Relaxed structures from a DFT study of As substituting for Si at the (101) twin boundary in MnP-type NiSi

They can include metastable forms and reference structures, such as a clean host or a free molecule. Learned potentials proposed many of the starting structures, and made any amorphous part.

A periodic cell (112 Ni and 112 Si atoms), relaxed in r2SCAN with the first 40 atoms held:
224
Lattice="6.6893 7.5588 0 -6.6893 7.5588 0 0 0 26.6576" pbc="T T T"
Si -4.18 5.128 0.208
Si 2.509 5.129 0.208
Si -0.836 4.463 0.3
Ni -2.244 6.385 0.345
Ni 0.572 6.385 0.345
Ni 4.445 6.385 0.345
Si -0.836 12.023 0.3
Ni 0.572 13.943 0.345
Ni -2.636 4.137 1.7
Ni 0.964 4.137 1.699
Ni -2.636 11.696 1.7
Ni 0.964 11.696 1.699
Si 0.841 1.821 1.822
Ni -4.182 7.773 1.778
Ni 2.507 7.773 1.778
Si -2.514 9.378 1.822
Si 0.841 9.38 1.822
Si 4.175 9.378 1.822
Ni -0.835 7.816 1.908
Ni 5.854 7.816 1.908
Ni -0.835 4.036 24.75
Ni -0.835 11.595 24.75
Si -2.514 5.599 24.836
Si 0.841 5.6 24.835
Si 4.175 5.599 24.836
Si 0.841 13.159 24.835
Ni 2.507 3.994 24.88
Ni 2.507 11.553 24.88
Ni -5.725 7.917 24.958
Ni -2.636 7.916 24.958
Ni 0.964 7.916 24.958
Ni 4.053 7.916 24.958
Ni -2.244 2.605 26.313
Ni 0.572 2.605 26.313
Ni -2.244 10.165 26.313
Ni 0.572 10.164 26.313
Si -0.836 8.243 26.357
Si 5.853 8.243 26.357
Si -4.18 8.908 26.449
Si 2.509 8.908 26.449
Si -2.507 6.303 2.584
Si 0.832 6.302 2.585
Si 4.183 6.303 2.584
Si 0.831 13.861 2.585
Si -0.837 4.368 3.194
Si -0.838 11.927 3.194
Si 2.509 4.402 3.315
Si 2.508 11.961 3.315
Si -4.182 8.861 3.828
Si 2.508 8.861 3.828
Si -0.838 1.301 3.885
Si -0.837 8.86 3.885
Ni -2.505 2.865 4.027
Ni 0.83 2.865 4.027
Ni -2.505 10.424 4.027
Ni 0.829 10.424 4.027
Ni -4.181 6.609 4.133
Ni -0.839 6.573 4.139
Ni 2.508 6.609 4.133
Ni -0.839 14.132 4.139
Ni -0.836 4.367 5.503
Ni 2.51 4.366 5.544
Ni -5.848 8.213 5.456
Ni -2.515 8.216 5.46
Ni 0.842 8.213 5.456
Ni 4.175 8.216 5.46
Ni -0.836 11.926 5.503
Ni 2.51 11.925 5.544
Si 0.835 5.948 5.68
Si -2.507 5.955 5.693
Si 4.182 5.955 5.693
Si 0.835 13.507 5.68
Si -2.506 2.862 6.3
Si 0.832 2.856 6.295
Si -2.507 10.42 6.299
Si 0.832 10.415 6.295
Si -4.178 8.493 7.033
Si -0.84 8.488 7.028
Si 2.511 8.493 7.033
Si 5.849 8.488 7.028
Si -4.182 5.401 7.648
Si -0.84 5.394 7.636
Si 2.507 5.401 7.649
Si -0.84 12.953 7.635
Ni -5.856 6.983 7.785
Ni -2.51 6.982 7.825
Ni 0.833 6.983 7.785
Ni 4.179 6.982 7.825
Ni -0.832 3.133 7.868
Ni 2.502 3.136 7.872
Ni -0.832 10.692 7.868
Ni 2.501 10.695 7.872
Ni 0.835 4.739 9.195
Ni -2.508 4.775 9.189
Ni 4.182 4.775 9.189
Ni 0.835 12.299 9.195
Ni -4.176 8.484 9.301
Ni -0.841 8.483 9.3
Ni 2.513 8.484 9.301
Ni 5.848 8.483 9.301
Si -2.509 10.047 9.445
Si 4.18 10.047 9.445
Si 0.835 2.487 9.499
Si 0.835 10.047 9.499
Si -5.855 6.946 10.014
Si 0.834 6.946 10.014
Si -2.509 6.98 10.133
Si 4.18 6.981 10.133
Si -4.178 5.045 10.744
Si -0.84 5.045 10.744
Si 2.512 5.045 10.744
Si -0.84 12.605 10.744
Ni -2.509 3.533 11.422
Ni -2.509 11.092 11.422
Si -0.832 1.969 11.506
Ni 0.834 3.575 11.549
Si -4.188 9.529 11.507
Si -0.832 9.528 11.506
Si 2.501 9.529 11.507
Ni 0.833 11.135 11.549
Ni -4.308 7.211 11.628
Ni -0.712 7.21 11.629
Ni 2.381 7.211 11.628
Ni 5.978 7.211 11.629
Ni -3.92 4.961 12.984
Ni -1.098 4.963 12.985
Ni 2.769 4.962 12.985
Si -2.51 6.883 13.028
Si 4.18 6.884 13.028
Ni -1.098 12.522 12.985
Si 0.836 6.223 13.121
Si 0.836 13.781 13.121
Si 0.837 2.443 13.536
Si 0.836 10.003 13.536
Si -2.509 3.105 13.63
Si -2.509 10.664 13.63
Ni -3.918 8.741 13.673
Ni -1.098 8.742 13.673
Ni 2.769 8.742 13.673
Ni 5.591 8.742 13.673
Ni -0.71 3.43 15.028
Ni 2.382 3.43 15.03
Ni -0.711 10.99 15.029
Ni 2.383 10.99 15.03
Ni -5.855 7.354 15.108
Ni 0.834 7.354 15.109
Si -4.187 5.749 15.151
Si -0.832 5.747 15.153
Si 2.501 5.748 15.151
Ni -2.508 7.311 15.236
Ni 4.18 7.311 15.236
Si -0.832 13.307 15.152
Si -0.84 1.266 15.913
Si -4.177 8.824 15.914
Si -0.84 8.825 15.913
Si 2.512 8.824 15.914
Si -2.508 3.2 16.524
Si -2.508 10.759 16.524
Si 0.836 3.165 16.643
Si 0.836 10.725 16.643
Si -2.508 6.266 17.213
Si 0.835 6.266 17.159
Si 4.181 6.267 17.213
Si 0.836 13.825 17.158
Ni -0.841 4.702 17.358
Ni 2.513 4.703 17.357
Ni -0.841 12.261 17.357
Ni 2.513 12.262 17.357
Ni 0.835 0.959 17.463
Ni 0.835 8.518 17.463
Ni -2.506 8.553 17.469
Ni 4.183 8.553 17.469
Ni -2.509 3.202 18.832
Ni -4.187 6.915 18.785
Ni -0.832 6.912 18.79
Ni 2.503 6.915 18.785
Ni 5.858 6.912 18.79
Ni -2.509 10.761 18.832
Ni 0.834 3.203 18.872
Ni 0.834 10.762 18.872
Si -0.838 1.613 19.022
Si -4.181 9.18 19.009
Si -0.838 9.172 19.022
Si 2.508 9.18 19.009
Si -0.839 4.707 19.63
Si 2.511 4.713 19.625
Si -0.839 12.266 19.63
Si 2.511 12.272 19.624
Si -5.856 6.634 20.362
Si -2.506 6.641 20.358
Si 0.833 6.634 20.362
Si 4.183 6.641 20.358
Si 0.836 2.168 20.977
Si -2.507 9.734 20.964
Si 0.836 9.727 20.977
Si 4.182 9.734 20.965
Ni -4.18 8.145 21.114
Ni 2.51 8.145 21.114
Ni -2.514 4.436 21.198
Ni 0.842 4.433 21.202
Ni -0.836 8.146 21.155
Ni 5.853 8.146 21.155
Ni -2.514 11.994 21.197
Ni 0.842 11.992 21.202
Ni -0.839 2.794 22.518
Ni -4.18 10.389 22.524
Ni -0.839 10.353 22.518
Ni 2.509 10.389 22.524
Ni -5.859 6.644 22.63
Ni -2.505 6.644 22.63
Ni 0.83 6.644 22.63
Ni 4.185 6.644 22.63
Si -4.181 5.081 22.829
Si -0.837 5.08 22.773
Si 2.508 5.081 22.829
Si -0.837 12.639 22.773
Si -4.181 8.182 23.342
Si 2.509 8.182 23.342
Si -0.837 8.146 23.464
Si 5.852 8.146 23.464
Si 0.832 2.523 24.072
Si -2.506 10.082 24.074
Si 0.832 10.081 24.073
Si 4.183 10.082 24.073

A periodic cell (1 As, 112 Ni and 111 Si atoms), relaxed in r2SCAN with the first 40 atoms held:
224
Lattice="6.6893 7.5588 0 -6.6893 7.5588 0 0 0 26.6576" pbc="T T T"
Si -4.18 5.128 0.208
Si 2.509 5.129 0.208
Si -0.836 4.463 0.3
Ni -2.244 6.385 0.345
Ni 0.572 6.385 0.345
Ni 4.445 6.385 0.345
Si -0.836 12.023 0.3
Ni 0.572 13.943 0.345
Ni -2.636 4.137 1.7
Ni 0.964 4.137 1.699
Ni -2.636 11.696 1.7
Ni 0.964 11.696 1.699
Si 0.841 1.821 1.822
Ni -4.182 7.773 1.778
Ni 2.507 7.773 1.778
Si -2.514 9.378 1.822
Si 0.841 9.38 1.822
Si 4.175 9.378 1.822
Ni -0.835 7.816 1.908
Ni 5.854 7.816 1.908
Ni -0.835 4.036 24.75
Ni -0.835 11.595 24.75
Si -2.514 5.599 24.836
Si 0.841 5.6 24.835
Si 4.175 5.599 24.836
Si 0.841 13.159 24.835
Ni 2.507 3.994 24.88
Ni 2.507 11.553 24.88
Ni -5.725 7.917 24.958
Ni -2.636 7.916 24.958
Ni 0.964 7.916 24.958
Ni 4.053 7.916 24.958
Ni -2.244 2.605 26.313
Ni 0.572 2.605 26.313
Ni -2.244 10.165 26.313
Ni 0.572 10.164 26.313
Si -0.836 8.243 26.357
Si 5.853 8.243 26.357
Si -4.18 8.908 26.449
Si 2.509 8.908 26.449
Si -2.509 6.303 2.583
Si 0.831 6.302 2.584
Si 4.185 6.303 2.583
Si 0.831 13.86 2.584
Si -0.837 4.366 3.188
Si -0.835 11.925 3.194
Si 2.508 4.402 3.311
Si 2.506 11.96 3.315
Si -4.183 8.861 3.826
Si 2.508 8.86 3.827
Si -0.836 1.302 3.883
Si -0.838 8.86 3.883
Ni -2.506 2.864 4.024
Ni 0.83 2.865 4.025
Ni -2.505 10.423 4.024
Ni 0.83 10.423 4.026
Ni -4.185 6.608 4.132
Ni -0.84 6.572 4.136
Ni 2.509 6.608 4.13
Ni -0.835 14.131 4.138
Ni -0.838 4.359 5.493
Ni 2.513 4.358 5.536
Ni -5.848 8.213 5.459
Ni -2.518 8.209 5.452
Ni 0.842 8.216 5.457
Ni 4.179 8.208 5.452
Ni -0.832 11.923 5.502
Ni 2.505 11.922 5.543
Si -2.51 5.944 5.678
Si 0.836 5.945 5.67
Si 4.185 5.944 5.678
Si 0.835 13.513 5.694
Si -2.506 2.852 6.291
Si 0.832 2.857 6.296
Si -2.508 10.411 6.291
Si 0.832 10.417 6.3
Si -4.183 8.486 7.033
Si -0.843 8.491 7.016
Si 2.515 8.496 7.021
Si 5.855 8.48 7.029
Si -0.84 5.377 7.613
Si 2.509 5.385 7.629
Si -0.838 12.952 7.637
Si -4.182 5.401 7.651
Ni -5.857 6.979 7.826
Ni -2.505 6.978 7.786
Ni 0.833 6.967 7.78
Ni 4.176 6.978 7.787
Ni -0.843 3.124 7.865
Ni 2.512 3.127 7.87
Ni -0.844 10.692 7.865
Ni 2.515 10.696 7.87
Ni -2.497 4.739 9.196
Ni 0.835 4.742 9.183
Ni 4.174 4.739 9.196
Ni 0.836 12.334 9.191
Ni -4.184 8.48 9.303
Ni -0.869 8.505 9.292
Ni 2.543 8.506 9.292
Ni 5.855 8.48 9.303
Si 0.835 2.475 9.449
Si 0.836 10.057 9.44
Si -2.521 10.054 9.505
Si 4.194 10.054 9.506
Si -2.514 6.94 10.022
Si 4.187 6.939 10.023
Si -5.854 6.978 10.133
As 0.834 6.996 10.104
Si -4.184 5.045 10.745
Si -0.832 12.605 10.745
Si -0.852 5.006 10.764
Si 2.524 5.004 10.763
Ni 0.834 3.527 11.426
Ni 0.834 11.087 11.425
Si -0.846 1.965 11.517
Si -4.174 9.525 11.517
Si -0.845 9.524 11.522
Si 2.514 9.525 11.523
Ni -2.524 3.566 11.563
Ni -4.066 7.208 11.631
Ni 5.738 7.208 11.632
Ni -2.494 11.125 11.563
Ni -0.973 7.199 11.657
Ni 2.644 7.199 11.655
Ni -0.576 4.954 12.994
Ni 2.246 4.955 12.993
Si -5.853 6.873 13.041
Ni -0.581 12.516 12.988
Ni 2.251 12.517 12.988
Si -2.51 6.228 13.127
Si 4.18 6.228 13.127
Si 0.836 6.852 13.096
Si 0.836 3.091 13.633
Si -2.504 9.994 13.552
Si 4.177 9.993 13.552
Si 0.837 10.663 13.636
Ni -0.581 1.172 13.681
Ni -4.436 8.732 13.681
Ni -0.565 8.734 13.685
Ni 2.237 8.734 13.685
Ni -0.96 3.429 15.034
Ni 2.632 3.429 15.036
Ni -0.961 10.99 15.036
Ni 2.634 10.99 15.038
Ni -2.508 7.354 15.115
Ni 4.179 7.354 15.115
Si -4.177 5.748 15.155
Si -0.842 5.747 15.162
Si 2.511 5.747 15.161
Ni -5.854 7.309 15.244
Si -0.843 13.306 15.156
Ni 0.835 7.316 15.272
Si -0.832 1.265 15.92
Si -4.185 8.823 15.92
Si -0.834 8.827 15.925
Si 2.507 8.826 15.926
Si 0.835 3.199 16.53
Si 0.836 10.761 16.531
Si -2.506 3.165 16.649
Si -2.509 10.724 16.649
Si -2.508 6.266 17.164
Si 0.836 6.263 17.236
Si 4.181 6.266 17.164
Si 0.836 13.823 17.219
Ni -0.832 4.701 17.365
Ni 2.505 4.702 17.364
Ni -0.832 12.261 17.362
Ni 2.506 12.261 17.362
Ni 0.835 0.992 17.474
Ni -2.509 8.517 17.469
Ni 4.185 8.517 17.469
Ni 0.835 8.555 17.481
Ni 0.833 3.201 18.837
Ni -4.177 6.914 18.79
Ni -0.846 6.911 18.797
Ni 2.517 6.915 18.793
Ni 5.848 6.911 18.794
Ni 0.834 10.76 18.838
Ni -2.508 3.203 18.878
Ni -2.51 10.762 18.878
Si -0.836 1.613 19.028
Si -4.184 9.179 19.014
Si -0.838 9.172 19.029
Si 2.508 9.18 19.015
Si -0.834 4.707 19.636
Si 2.506 4.712 19.631
Si -0.834 12.265 19.634
Si 2.506 12.271 19.629
Si -5.857 6.639 20.361
Si -2.509 6.634 20.367
Si 0.833 6.641 20.361
Si 4.185 6.634 20.367
Si 0.836 2.175 20.968
Si -2.507 9.726 20.981
Si 0.836 9.733 20.969
Si 4.183 9.726 20.981
Ni -4.182 8.144 21.118
Ni 2.509 8.144 21.118
Ni -2.515 4.432 21.206
Ni 0.842 4.436 21.201
Ni -0.835 8.145 21.159
Ni 5.856 8.145 21.159
Ni -2.513 11.991 21.206
Ni 0.842 11.994 21.201
Ni -0.836 2.795 22.52
Ni -4.183 10.389 22.526
Ni -0.836 10.353 22.52
Ni 2.506 10.388 22.526
Ni -5.859 6.645 22.633
Ni -2.505 6.644 22.633
Ni 0.83 6.645 22.632
Ni 4.185 6.644 22.633
Si -4.182 5.081 22.831
Si -0.837 5.082 22.775
Si 2.507 5.082 22.831
Si -0.836 12.64 22.775
Si -4.182 8.183 23.344
Si 2.507 8.182 23.344
Si -0.836 8.147 23.466
Si 5.853 8.147 23.466
Si 0.832 2.523 24.074
Si -2.506 10.083 24.074
Si 0.832 10.081 24.074
Si 4.183 10.083 24.074

A periodic cell (112 Ni and 112 Si atoms), relaxed in r2SCAN with the first 40 atoms held:
224
Lattice="6.6893 7.5588 0 -6.6893 7.5588 0 0 0 26.6576" pbc="T T T"
Si -4.18 5.128 0.208
Si 2.509 5.129 0.208
Si -0.836 4.463 0.3
Ni -2.244 6.385 0.345
Ni 0.572 6.385 0.345
Ni 4.445 6.385 0.345
Si -0.836 12.023 0.3
Ni 0.572 13.943 0.345
Ni -2.636 4.137 1.7
Ni 0.964 4.137 1.699
Ni -2.636 11.696 1.7
Ni 0.964 11.696 1.699
Si 0.841 1.821 1.822
Ni -4.182 7.773 1.778
Ni 2.507 7.773 1.778
Si -2.514 9.378 1.822
Si 0.841 9.38 1.822
Si 4.175 9.378 1.822
Ni -0.835 7.816 1.908
Ni 5.854 7.816 1.908
Ni -0.835 4.036 24.75
Ni -0.835 11.595 24.75
Si -2.514 5.599 24.836
Si 0.841 5.6 24.835
Si 4.175 5.599 24.836
Si 0.841 13.159 24.835
Ni 2.507 3.994 24.88
Ni 2.507 11.553 24.88
Ni -5.725 7.917 24.958
Ni -2.636 7.916 24.958
Ni 0.964 7.916 24.958
Ni 4.053 7.916 24.958
Ni -2.244 2.605 26.313
Ni 0.572 2.605 26.313
Ni -2.244 10.165 26.313
Ni 0.572 10.164 26.313
Si -0.836 8.243 26.357
Si 5.853 8.243 26.357
Si -4.18 8.908 26.449
Si 2.509 8.908 26.449
Si -2.507 6.303 2.585
Si 0.831 6.301 2.585
Si 4.183 6.303 2.585
Si 0.831 13.86 2.585
Si -0.836 4.367 3.194
Si -0.836 11.926 3.194
Si 2.507 4.402 3.316
Si 2.507 11.961 3.316
Si -4.183 8.86 3.828
Si 2.507 8.861 3.828
Si -0.837 1.301 3.885
Si -0.837 8.86 3.885
Ni -2.505 2.864 4.027
Ni 0.829 2.865 4.027
Ni -2.505 10.423 4.027
Ni 0.829 10.424 4.027
Ni -4.184 6.609 4.133
Ni -0.837 6.573 4.139
Ni 2.505 6.609 4.133
Ni -0.837 14.132 4.139
Ni -0.834 4.366 5.503
Ni 2.508 4.365 5.544
Ni -5.848 8.215 5.46
Ni -2.514 8.212 5.456
Ni 0.842 8.215 5.46
Ni 4.175 8.212 5.456
Ni -0.835 11.925 5.503
Ni 2.508 11.924 5.544
Si -2.507 5.947 5.68
Si 4.182 5.947 5.68
Si 0.835 5.955 5.694
Si 0.835 13.513 5.694
Si -2.507 2.855 6.295
Si 0.832 2.861 6.3
Si -2.507 10.414 6.295
Si 0.832 10.419 6.3
Si -4.184 8.492 7.033
Si -0.834 8.487 7.028
Si 2.505 8.492 7.033
Si 5.855 8.487 7.029
Si -4.184 5.4 7.649
Si -0.838 5.392 7.635
Si 2.505 5.401 7.649
Si -0.838 12.951 7.635
Ni -5.857 6.981 7.826
Ni -2.51 6.982 7.785
Ni 0.832 6.981 7.826
Ni 4.179 6.982 7.785
Ni -0.844 3.132 7.868
Ni 2.512 3.135 7.872
Ni -0.844 10.691 7.868
Ni 2.512 10.694 7.872
Ni -2.507 4.738 9.195
Ni 4.182 4.738 9.195
Ni 0.834 4.774 9.189
Ni 0.834 12.332 9.189
Ni -4.186 8.482 9.301
Ni -0.832 8.482 9.301
Ni 2.503 8.482 9.301
Ni 5.858 8.482 9.302
Si 0.835 2.487 9.445
Si 0.835 10.046 9.445
Si -2.509 10.045 9.499
Si 4.18 10.045 9.499
Si -2.509 6.944 10.013
Si 4.181 6.945 10.013
Si -5.855 6.98 10.134
Si 0.834 6.98 10.134
Si -4.185 5.044 10.744
Si -0.833 5.045 10.745
Si 2.504 5.044 10.744
Si -0.834 12.604 10.745
Ni 0.834 3.531 11.421
Ni 0.834 11.09 11.421
Si -0.844 1.968 11.507
Ni -2.51 3.574 11.549
Si -4.178 9.526 11.506
Si -0.844 9.526 11.506
Si 2.511 9.527 11.507
Ni -2.51 11.132 11.549
Ni -4.055 7.209 11.628
Ni -0.965 7.21 11.629
Ni 2.633 7.209 11.627
Ni 5.725 7.21 11.629
Ni -0.575 4.96 12.985
Ni 2.244 4.962 12.985
Si -5.854 6.882 13.027
Si 0.835 6.883 13.027
Ni -0.575 12.519 12.985
Ni 2.245 12.52 12.984
Si -2.51 6.218 13.121
Si 4.179 6.22 13.121
Si -2.509 10 13.536
Si 4.18 9.999 13.537
Si 0.836 3.102 13.629
Si 0.836 10.66 13.629
Ni -0.575 1.181 13.673
Ni -4.443 8.74 13.673
Ni -0.576 8.74 13.673
Ni 2.247 8.739 13.673
Ni -0.962 3.428 15.028
Ni 2.635 3.429 15.029
Ni -0.963 10.988 15.028
Ni 2.633 10.987 15.029
Ni -2.51 7.352 15.108
Ni 4.18 7.352 15.109
Si -4.177 5.746 15.151
Si -0.844 5.746 15.152
Si 2.512 5.747 15.152
Ni -5.855 7.31 15.235
Ni 0.835 7.31 15.235
Si -0.844 13.305 15.152
Si -0.832 1.264 15.914
Si -4.185 8.822 15.914
Si -0.833 8.823 15.914
Si 2.504 8.822 15.914
Si 0.835 3.199 16.524
Si 0.835 10.758 16.524
Si -2.508 3.164 16.643
Si -2.508 10.723 16.644
Si -2.509 6.264 17.159
Si 0.835 6.265 17.212
Si 4.181 6.264 17.159
Si 0.836 13.824 17.212
Ni -0.831 4.701 17.357
Ni 2.503 4.702 17.357
Ni -0.831 12.26 17.357
Ni 2.504 12.26 17.357
Ni 0.835 0.992 17.469
Ni -2.507 8.516 17.462
Ni 4.182 8.516 17.462
Ni 0.835 8.551 17.469
Ni 0.833 3.201 18.832
Ni -4.176 6.914 18.785
Ni -0.843 6.911 18.789
Ni 2.513 6.914 18.785
Ni 5.846 6.911 18.789
Ni 0.833 10.76 18.832
Ni -2.509 3.202 18.872
Ni -2.509 10.761 18.872
Si -0.837 1.612 19.022
Si -4.183 9.179 19.009
Si -0.837 9.171 19.023
Si 2.506 9.179 19.009
Si -0.834 4.706 19.629
Si 2.505 4.712 19.625
Si -0.834 12.265 19.629
Si 2.505 12.271 19.625
Si -5.857 6.639 20.358
Si -2.507 6.634 20.362
Si 0.832 6.639 20.357
Si 4.183 6.633 20.362
Si 0.835 2.175 20.964
Si -2.507 9.726 20.977
Si 0.836 9.733 20.964
Si 4.182 9.726 20.977
Ni -4.181 8.144 21.114
Ni 2.508 8.144 21.114
Ni -2.514 4.432 21.201
Ni 0.842 4.435 21.198
Ni -0.834 8.145 21.155
Ni 5.855 8.145 21.155
Ni -2.514 11.991 21.201
Ni 0.842 11.994 21.198
Ni -0.836 2.794 22.518
Ni -4.183 10.388 22.524
Ni -0.836 10.353 22.518
Ni 2.506 10.388 22.524
Ni -5.859 6.644 22.63
Ni -2.505 6.644 22.63
Ni 0.83 6.644 22.63
Ni 4.185 6.644 22.63
Si -4.182 5.081 22.829
Si -0.837 5.08 22.773
Si 2.507 5.081 22.829
Si -0.837 12.639 22.773
Si -4.182 8.181 23.342
Si 2.507 8.181 23.342
Si -0.836 8.146 23.464
Si 5.853 8.146 23.463
Si 0.832 2.522 24.073
Si -2.506 10.082 24.073
Si 0.832 10.081 24.073
Si 4.183 10.082 24.073

A slab (112 Ni and 112 Si atoms), relaxed in r2SCAN with the first 40 atoms held:
224
Lattice="6.6893 7.5588 0 -6.6893 7.5588 0 0 0 38.27" pbc="T T F"
Ni -0.835 4.032 16.086
Ni -0.835 11.591 16.086
Ni 2.51 3.987 16.232
Si -2.513 5.596 16.167
Si 0.844 5.596 16.166
Si 4.176 5.596 16.167
Ni 2.51 11.546 16.232
Si 0.844 13.155 16.166
Ni -5.718 7.916 16.297
Ni -2.642 7.916 16.297
Ni 0.972 7.916 16.297
Ni 4.048 7.916 16.297
Ni -2.233 2.606 17.647
Ni 0.563 2.604 17.648
Ni -2.233 10.165 17.647
Ni 0.563 10.163 17.648
Si -0.835 8.24 17.679
Si 5.854 8.24 17.679
Si -4.179 8.942 17.774
Si 2.51 8.942 17.774
Si -4.179 5.164 18.203
Si 2.511 5.164 18.203
Si -0.835 4.461 18.295
Ni -2.232 6.383 18.331
Ni 0.562 6.382 18.329
Ni 4.457 6.383 18.331
Si -0.835 12.02 18.295
Ni 0.562 13.941 18.329
Ni -2.638 4.145 19.686
Ni 0.971 4.143 19.681
Ni -2.638 11.703 19.686
Ni 0.971 11.702 19.681
Si 0.845 1.825 19.814
Ni -4.18 7.777 19.752
Ni 2.509 7.777 19.752
Si -2.514 9.383 19.81
Si 0.845 9.383 19.814
Si 4.175 9.383 19.81
Ni -0.834 7.823 19.89
Ni 5.856 7.823 19.89
Ni -0.836 3.484 6.493
Ni 2.509 3.48 6.496
Si -4.182 5.72 6.548
Si 2.512 5.721 6.549
Ni -5.851 7.279 6.548
Ni -2.514 7.279 6.549
Ni 0.843 7.279 6.548
Ni 4.181 7.279 6.548
Ni -0.835 11.038 6.493
Ni 2.509 11.038 6.496
Si -0.835 13.281 6.55
Si -0.836 5.727 6.551
Si -0.835 1.275 7.084
Si -4.183 8.832 7.094
Si -0.836 8.83 7.087
Si 2.511 8.832 7.095
Si -2.506 3.148 7.88
Si 0.835 3.148 7.88
Si -2.506 10.706 7.88
Si 0.835 10.705 7.88
Si -2.507 6.267 8.539
Si 0.838 6.268 8.538
Si 4.184 6.267 8.539
Si 0.836 13.826 8.539
Ni -0.835 4.717 8.748
Ni 2.51 4.717 8.748
Ni -0.835 12.273 8.749
Ni 2.509 12.275 8.748
Ni 0.83 0.974 8.788
Ni -2.504 8.533 8.788
Ni 0.832 8.533 8.788
Ni 4.189 8.533 8.788
Ni -4.181 6.921 10.15
Ni 2.51 6.922 10.15
Ni -2.508 3.211 10.178
Ni 0.835 3.211 10.178
Ni -0.835 6.919 10.156
Ni 5.854 6.919 10.156
Ni -2.508 10.769 10.178
Ni 0.836 10.769 10.177
Si -0.837 1.619 10.32
Si -4.182 9.183 10.303
Si -0.837 9.177 10.319
Si 2.509 9.183 10.303
Si -0.834 4.713 10.988
Si 2.511 4.719 10.983
Si -0.834 12.272 10.988
Si 2.511 12.277 10.983
Si -5.854 6.637 11.705
Si -2.506 6.638 11.704
Si 0.836 6.637 11.704
Si 4.184 6.637 11.705
Si 0.837 2.176 12.283
Si -2.505 9.733 12.283
Si 0.837 9.734 12.282
Si 4.184 9.733 12.283
Ni -4.18 8.157 12.445
Ni 2.51 8.157 12.445
Ni -0.833 8.155 12.487
Ni 5.856 8.155 12.488
Ni -2.512 4.43 12.55
Ni 0.845 4.431 12.551
Ni -2.512 11.989 12.55
Ni 0.845 11.989 12.551
Ni -0.836 2.787 13.848
Ni -0.836 10.346 13.848
Ni -4.18 10.382 13.854
Ni 2.509 10.382 13.854
Ni -5.858 6.643 13.976
Ni -2.504 6.642 13.975
Ni 0.832 6.643 13.975
Ni 4.186 6.643 13.975
Si -0.836 5.077 14.112
Si -0.836 12.636 14.112
Si -4.18 5.074 14.173
Si 2.51 5.074 14.173
Si -4.18 8.181 14.673
Si 2.51 8.181 14.673
Si -0.835 8.145 14.798
Si 5.854 8.145 14.798
Si 0.835 2.522 15.405
Si -2.506 10.08 15.405
Si 0.834 10.081 15.405
Si 4.183 10.08 15.405
Si -2.505 6.31 20.572
Si 0.833 6.307 20.57
Si 4.184 6.31 20.572
Si 0.833 13.866 20.57
Si -0.834 4.371 21.178
Si -0.834 11.93 21.178
Si 2.508 4.407 21.302
Si 2.508 11.966 21.302
Si -4.18 8.861 21.81
Si 2.509 8.861 21.81
Si -0.835 1.304 21.868
Si -0.836 8.863 21.868
Ni -2.504 2.867 22.01
Ni 0.832 2.869 22.004
Ni -2.504 10.426 22.01
Ni 0.832 10.427 22.005
Ni -4.183 6.611 22.124
Ni -0.834 6.575 22.129
Ni 2.506 6.611 22.123
Ni -0.834 14.134 22.129
Ni -5.845 8.214 23.443
Ni -2.513 8.213 23.439
Ni 0.843 8.214 23.443
Ni 4.177 8.213 23.438
Ni -0.828 4.373 23.489
Ni 2.505 4.373 23.531
Ni -0.828 11.932 23.489
Ni 2.505 11.932 23.531
Si -2.505 5.946 23.668
Si 4.184 5.946 23.668
Si 0.837 5.962 23.691
Si 0.837 13.521 23.691
Si -2.506 2.856 24.275
Si 0.834 2.857 24.274
Si -2.506 10.415 24.276
Si 0.834 10.416 24.274
Si -4.185 8.498 25.011
Si -0.828 8.493 25.006
Si 2.504 8.498 25.01
Si 5.861 8.492 25.005
Si -4.188 5.408 25.646
Si -0.83 5.4 25.632
Si 2.501 5.408 25.645
Si -0.829 12.959 25.632
Ni -0.837 3.145 25.838
Ni 2.509 3.149 25.844
Ni -5.855 6.982 25.838
Ni -2.508 6.989 25.758
Ni 0.834 6.983 25.838
Ni 4.182 6.989 25.757
Ni -0.837 10.704 25.838
Ni 2.509 10.707 25.843
Ni -2.505 4.734 27.177
Ni 4.184 4.733 27.177
Ni 0.837 4.787 27.213
Ni 0.837 12.347 27.213
Ni -4.193 8.466 27.277
Ni -0.821 8.466 27.277
Ni 2.496 8.466 27.276
Ni 5.869 8.466 27.276
Si 0.837 2.501 27.405
Si -2.507 10.05 27.445
Si 4.182 10.05 27.443
Si 0.837 10.06 27.405
Si -2.506 6.917 27.982
Si 4.183 6.917 27.98
Si -5.852 6.974 28.199
Si 0.837 6.974 28.199
Si -4.161 5.031 28.789
Si -0.853 5.031 28.79
Si 2.528 5.031 28.788
Si -0.853 12.589 28.789
Si -0.847 1.975 29.342
Si -4.172 9.533 29.349
Si -0.845 9.534 29.346
Si 2.519 9.532 29.347
Ni 0.837 3.498 29.447
Ni 0.838 11.057 29.447
Ni -2.509 3.536 29.617
Ni -2.509 11.095 29.617
Ni -3.93 7.223 29.693
Ni -1.085 7.224 29.694
Ni 2.759 7.223 29.692
Ni 5.605 7.225 29.692
Ni -0.413 5.061 30.995
Ni 2.09 5.062 30.992
Si -2.507 5.739 30.984
Si 4.183 5.74 30.984
Si -5.853 7.009 31.05
Si 0.838 7.008 31.05
Ni -0.414 12.621 30.993
Ni 2.089 12.621 30.994
Si -2.505 8.928 31.167
Si 4.184 8.926 31.167
Ni -0.34 1.394 31.418
Ni -4.669 8.945 31.428
Ni -0.341 8.948 31.422
Ni 2.02 8.948 31.425
Si 0.846 3.29 31.794
Si 0.838 10.848 31.793
